Relaxed structures from a DFT study of CH3NH2 adsorbed on Si-terminated hexagonal MoSi2(10-11)

They can include metastable forms and reference structures, such as a clean host or a free molecule. Learned potentials proposed many of the starting structures, and made any amorphous part.

A slab (CH5Mo18NSi42), relaxed in rev-vdW-DF2 with the first 27 atoms held:
67
Lattice="10.3614 0 0 -1.1248 10.3002 0 0 0 22.5" pbc="T T F"
Si 4.466 0.665 6
Si 9.451 2.389 6.018
Si 7.545 4.098 6
Si 2.169 5.822 6.018
Si 0.262 7.532 6
Si 5.248 9.255 6.018
Si 1.502 1.751 6.596
Si 4.58 5.184 6.596
Si 7.659 8.617 6.596
Si 7.383 1.099 7.139
Mo 5.476 2.832 7.148
Si 0.1 4.532 7.139
Mo 8.555 6.265 7.148
Si 3.179 7.965 7.139
Mo 1.273 9.699 7.148
Mo 9.818 0.487 7.717
Mo 2.536 3.92 7.717
Mo 5.614 7.354 7.717
Si 3.408 1.566 8.296
Mo 8.417 3.292 8.287
Si 6.487 4.999 8.296
Mo 1.134 6.726 8.287
Si -0.796 8.433 8.296
Mo 4.213 10.159 8.287
Si 0.491 2.657 8.839
Si 3.57 6.09 8.839
Si 6.649 9.524 8.839
Si 1.389 0.369 9.378
Si 6.365 2.104 9.43
Si 4.47 3.803 9.372
Si 9.441 5.538 9.433
Si 7.547 7.238 9.368
Si 2.157 8.976 9.422
Si 8.769 1.487 10.089
Si 1.496 4.901 10.068
Si 4.566 8.346 10.073
Mo 2.341 2.552 10.479
Mo 5.413 5.989 10.486
Mo 8.506 9.426 10.478
Si 4.275 0.833 10.586
Si 7.353 4.275 10.583
Si 0.065 7.693 10.619
Mo 2.511 7.067 11.127
Mo 6.706 0.196 11.181
Mo 9.788 3.63 11.203
Mo 5.256 3.052 11.613
Mo 8.322 6.494 11.591
Mo 1.058 9.909 11.619
Si 0.316 1.268 11.838
Si 3.377 4.717 11.836
Si 6.46 8.144 11.819
Si 7.656 2.429 12.241
Si 3.464 9.254 12.217
Si 0.351 5.825 12.282
Si 8.748 0.037 12.823
Si 3.25 1.708 12.817
Si 1.515 3.399 12.807
Si 6.306 5.164 12.829
Si 4.558 6.886 12.827
Si 9.3 8.607 12.816
N 0.773 6.224 14.175
H 0.806 7.26 14.206
H 1.73 5.88 14.348
H 9.178 6.088 14.945
H -0.203 4.601 15.102
C -0.186 5.695 15.181
H 0.115 5.996 16.193

A slab (CH5Mo18NSi42), relaxed in rev-vdW-DF2 with the first 27 atoms held:
67
Lattice="10.3614 0 0 -1.1248 10.3002 0 0 0 22.5" pbc="T T F"
Si 4.466 0.665 6
Si 9.451 2.389 6.018
Si 7.545 4.098 6
Si 2.169 5.822 6.018
Si 0.262 7.532 6
Si 5.248 9.255 6.018
Si 1.502 1.751 6.596
Si 4.58 5.184 6.596
Si 7.659 8.617 6.596
Si 7.383 1.099 7.139
Mo 5.476 2.832 7.148
Si 0.1 4.532 7.139
Mo 8.555 6.265 7.148
Si 3.179 7.965 7.139
Mo 1.273 9.699 7.148
Mo 9.818 0.487 7.717
Mo 2.536 3.92 7.717
Mo 5.614 7.354 7.717
Si 3.408 1.566 8.296
Mo 8.417 3.292 8.287
Si 6.487 4.999 8.296
Mo 1.134 6.726 8.287
Si -0.796 8.433 8.296
Mo 4.213 10.159 8.287
Si 0.491 2.657 8.839
Si 3.57 6.09 8.839
Si 6.649 9.524 8.839
Si 1.389 0.371 9.367
Si 6.359 2.102 9.428
Si 4.47 3.803 9.375
Si 9.444 5.54 9.429
Si 7.549 7.238 9.371
Si 2.162 8.974 9.433
Si 8.768 1.479 10.078
Si 1.485 4.919 10.086
Si 4.573 8.337 10.066
Mo 2.346 2.559 10.479
Mo 5.42 5.987 10.48
Mo 8.495 9.422 10.482
Si 4.27 0.824 10.623
Si 7.353 4.269 10.583
Si 0.072 7.709 10.58
Mo 6.711 0.192 11.161
Mo 9.78 3.63 11.177
Mo 2.502 7.066 11.196
Mo 5.257 3.049 11.618
Mo 8.337 6.488 11.614
Mo 1.045 9.927 11.588
Si 0.311 1.285 11.816
Si 3.386 4.703 11.833
Si 6.463 8.152 11.827
Si 7.665 2.401 12.218
Si 0.373 5.863 12.238
Si 3.453 9.248 12.318
Si 8.793 0.025 12.819
Si 3.158 1.754 12.81
Si 1.462 3.475 12.825
Si 6.332 5.148 12.819
Si 4.583 6.832 12.799
Si 9.393 8.594 12.826
N 3.442 9.439 14.332
H 2.668 10.104 14.485
H 6.081 0.56 14.67
H 3.122 8.52 14.67
H 5.464 9.157 14.868
C 4.659 9.878 15.059
H 4.46 9.945 16.137

A slab (CH5Mo18NSi42), relaxed in rev-vdW-DF2 with the first 27 atoms held:
67
Lattice="10.3614 0 0 -1.1248 10.3002 0 0 0 22.5" pbc="T T F"
Si 4.466 0.665 6
Si 9.451 2.389 6.018
Si 7.545 4.098 6
Si 2.169 5.822 6.018
Si 0.262 7.532 6
Si 5.248 9.255 6.018
Si 1.502 1.751 6.596
Si 4.58 5.184 6.596
Si 7.659 8.617 6.596
Si 7.383 1.099 7.139
Mo 5.476 2.832 7.148
Si 0.1 4.532 7.139
Mo 8.555 6.265 7.148
Si 3.179 7.965 7.139
Mo 1.273 9.699 7.148
Mo 9.818 0.487 7.717
Mo 2.536 3.92 7.717
Mo 5.614 7.354 7.717
Si 3.408 1.566 8.296
Mo 8.417 3.292 8.287
Si 6.487 4.999 8.296
Mo 1.134 6.726 8.287
Si -0.796 8.433 8.296
Mo 4.213 10.159 8.287
Si 0.491 2.657 8.839
Si 3.57 6.09 8.839
Si 6.649 9.524 8.839
Si 1.391 0.369 9.375
Si 6.365 2.106 9.429
Si 4.47 3.804 9.371
Si 9.444 5.54 9.433
Si 7.547 7.237 9.367
Si 2.155 8.969 9.428
Si 8.767 1.486 10.086
Si 1.494 4.903 10.065
Si 4.564 8.346 10.077
Mo 2.341 2.553 10.48
Mo 5.416 5.989 10.482
Mo 8.504 9.425 10.479
Si 4.274 0.836 10.583
Si 7.354 4.276 10.58
Si 0.066 7.69 10.623
Mo 6.702 0.197 11.178
Mo 9.785 3.632 11.195
Mo 2.506 7.059 11.16
Mo 5.258 3.055 11.614
Mo 8.327 6.493 11.588
Mo 1.053 9.915 11.618
Si 0.307 1.269 11.832
Si 3.384 4.718 11.827
Si 6.468 8.151 11.815
Si 7.656 2.43 12.238
Si 3.461 9.267 12.219
Si 0.373 5.815 12.318
Si 8.745 0.04 12.825
Si 3.254 1.713 12.819
Si 1.505 3.397 12.799
Si 6.314 5.161 12.826
Si 4.588 6.891 12.819
Si 9.318 8.62 12.81
N 0.361 5.996 14.332
H -0.416 6.657 14.49
H 0.047 5.074 14.666
H 1.869 7.423 14.679
H 2.385 5.72 14.861
C 1.578 6.436 15.06
H 1.381 6.492 16.139
